Relaxed structures from a DFT study of HCl adsorbed on bare α-MoO3(010)

They can include metastable forms and reference structures, such as a clean host or a free molecule. Learned potentials proposed many of the starting structures, and made any amorphous part.

A slab (ClHMo18O54), relaxed in r2SCAN+rVV10 with the first 27 atoms held:
74
Lattice="11.0355 0 0 0 11.7096 0 0 0 23" pbc="T T F"
O 2.753 3.767 5
O 6.432 3.767 5
O 10.111 3.767 5
O 2.753 7.671 5
O 6.432 7.671 5
O 10.111 7.671 5
O 2.753 11.574 5
O 6.432 11.574 5
O 10.111 11.574 5
Mo 2.754 3.602 6.657
Mo 6.432 3.602 6.657
Mo 10.111 3.602 6.657
Mo 2.754 7.505 6.657
Mo 6.432 7.505 6.657
Mo 10.111 7.505 6.657
Mo 2.754 11.409 6.657
Mo 6.432 11.409 6.657
Mo 10.111 11.409 6.657
O 2.754 1.868 6.876
O 6.432 1.868 6.876
O 10.111 1.868 6.876
O 2.754 5.771 6.876
O 6.432 5.771 6.876
O 10.111 5.771 6.876
O 2.754 9.674 6.876
O 6.432 9.674 6.876
O 10.111 9.674 6.876
O 0.913 -0.001 7.198
O 8.273 -0.001 7.201
O 0.912 3.895 7.197
O 4.592 3.9 7.19
O 8.274 3.896 7.196
O 0.915 7.803 7.19
O 4.593 7.803 7.193
O 8.271 7.805 7.19
O 4.594 11.706 7.19
O 2.755 3.896 9.026
O 6.429 3.897 9.015
O 2.756 7.798 9.028
O 6.431 7.801 9.028
O 10.11 7.799 9.025
O 2.758 11.705 9.018
O 6.434 11.704 9.023
O 10.109 11.707 9.044
O 10.11 3.894 9.064
O 4.595 2.026 9.337
O 0.913 5.931 9.321
O 4.593 5.931 9.343
O 8.273 5.935 9.321
O 0.914 9.826 9.321
O 4.594 9.834 9.34
O 8.272 9.83 9.335
O 0.918 2.025 9.392
O 8.268 2.023 9.374
Mo 0.921 0.284 9.571
Mo 4.594 0.291 9.561
Mo 8.27 0.287 9.568
Mo 0.918 4.199 9.578
Mo 4.592 4.195 9.562
Mo 8.263 4.204 9.57
Mo 0.914 8.094 9.559
Mo 4.593 8.098 9.565
Mo 8.272 8.096 9.561
O 0.962 0.064 11.22
O 4.595 0.129 11.22
O 8.246 0.095 11.229
O 4.599 4.027 11.219
O 0.966 4.084 11.239
O 8.193 4.076 11.227
O 0.912 7.938 11.217
O 4.593 7.937 11.223
O 8.274 7.933 11.219
Cl 10.194 2.154 12.905
H 9.249 1.289 12.959

A slab (ClHMo18O54), relaxed in r2SCAN+rVV10 with the first 27 atoms held:
74
Lattice="11.0355 0 0 0 11.7096 0 0 0 23" pbc="T T F"
O 2.753 3.767 5
O 6.432 3.767 5
O 10.111 3.767 5
O 2.753 7.671 5
O 6.432 7.671 5
O 10.111 7.671 5
O 2.753 11.574 5
O 6.432 11.574 5
O 10.111 11.574 5
Mo 2.754 3.602 6.657
Mo 6.432 3.602 6.657
Mo 10.111 3.602 6.657
Mo 2.754 7.505 6.657
Mo 6.432 7.505 6.657
Mo 10.111 7.505 6.657
Mo 2.754 11.409 6.657
Mo 6.432 11.409 6.657
Mo 10.111 11.409 6.657
O 2.754 1.868 6.876
O 6.432 1.868 6.876
O 10.111 1.868 6.876
O 2.754 5.771 6.876
O 6.432 5.771 6.876
O 10.111 5.771 6.876
O 2.754 9.674 6.876
O 6.432 9.674 6.876
O 10.111 9.674 6.876
O 0.915 3.901 7.189
O 4.593 3.9 7.192
O 8.271 3.9 7.192
O 0.917 7.806 7.199
O 4.591 7.805 7.197
O 8.272 7.803 7.187
O 0.917 11.701 7.194
O 4.591 11.704 7.204
O 8.27 11.706 7.191
O 2.756 3.895 9.023
O 6.433 3.895 9.026
O 10.109 3.894 9.027
O 6.437 7.802 9.011
O 10.109 7.803 9.017
O 6.43 11.703 9.027
O 10.108 11.704 9.025
O 2.754 7.804 9.054
O 2.756 11.701 9.058
O 0.918 2.028 9.309
O 4.593 2.023 9.328
O 8.269 2.025 9.341
O 0.914 5.924 9.331
O 4.594 5.927 9.327
O 8.272 5.93 9.339
O 8.271 9.836 9.337
O 0.912 9.836 9.387
O 4.597 9.834 9.382
Mo 0.907 0.298 9.575
Mo 4.596 0.293 9.569
Mo 8.271 0.29 9.565
Mo 0.915 4.191 9.558
Mo 4.593 4.195 9.557
Mo 8.272 4.195 9.564
Mo 0.91 8.095 9.575
Mo 4.601 8.092 9.571
Mo 8.272 8.1 9.558
O 8.268 0.127 11.222
O 0.861 0.195 11.234
O 4.627 0.162 11.237
O 0.918 4.024 11.216
O 4.591 4.03 11.216
O 8.271 4.032 11.221
O 0.862 7.887 11.226
O 4.665 7.886 11.22
O 8.268 7.935 11.216
H 3.621 10.708 12.784
Cl 2.702 9.82 12.902

A slab (ClHMo18O54), relaxed in r2SCAN+rVV10 with the first 27 atoms held:
74
Lattice="11.0355 0 0 0 11.7096 0 0 0 23" pbc="T T F"
O 2.753 3.767 5
O 6.432 3.767 5
O 10.111 3.767 5
O 2.753 7.671 5
O 6.432 7.671 5
O 10.111 7.671 5
O 2.753 11.574 5
O 6.432 11.574 5
O 10.111 11.574 5
Mo 2.754 3.602 6.657
Mo 6.432 3.602 6.657
Mo 10.111 3.602 6.657
Mo 2.754 7.505 6.657
Mo 6.432 7.505 6.657
Mo 10.111 7.505 6.657
Mo 2.754 11.409 6.657
Mo 6.432 11.409 6.657
Mo 10.111 11.409 6.657
O 2.754 1.868 6.876
O 6.432 1.868 6.876
O 10.111 1.868 6.876
O 2.754 5.771 6.876
O 6.432 5.771 6.876
O 10.111 5.771 6.876
O 2.754 9.674 6.876
O 6.432 9.674 6.876
O 10.111 9.674 6.876
O 4.593 -0.001 7.19
O 0.917 3.902 7.198
O 4.591 3.903 7.202
O 8.27 3.899 7.189
O 0.917 7.798 7.198
O 4.591 7.799 7.197
O 8.272 7.803 7.189
O 0.914 11.707 7.19
O 8.271 11.707 7.192
O 2.756 3.9 9.044
O 6.431 3.897 9.023
O 10.107 3.898 9.017
O 6.436 7.8 9.014
O 10.11 7.799 9.024
O 2.755 11.702 9.025
O 6.433 11.704 9.028
O 10.109 11.702 9.028
O 2.755 7.797 9.066
O 0.915 2.02 9.321
O 4.593 2.024 9.334
O 8.271 2.027 9.339
O 8.27 5.929 9.336
O 0.916 9.834 9.322
O 4.592 9.839 9.32
O 8.271 9.834 9.342
O 0.911 5.929 9.39
O 4.597 5.926 9.376
Mo 0.915 0.288 9.559
Mo 4.593 0.289 9.562
Mo 8.272 0.292 9.565
Mo 0.908 4.187 9.57
Mo 4.595 4.19 9.568
Mo 8.271 4.194 9.561
Mo 0.91 8.102 9.578
Mo 4.602 8.107 9.57
Mo 8.272 8.098 9.561
O 0.917 0.132 11.218
O 4.591 0.127 11.22
O 8.271 0.131 11.223
O 0.866 3.968 11.219
O 4.62 3.995 11.229
O 8.27 4.032 11.219
O 8.266 7.93 11.218
O 0.858 7.986 11.238
O 4.676 7.982 11.227
H 3.617 5.184 12.897
Cl 2.681 6.062 12.874
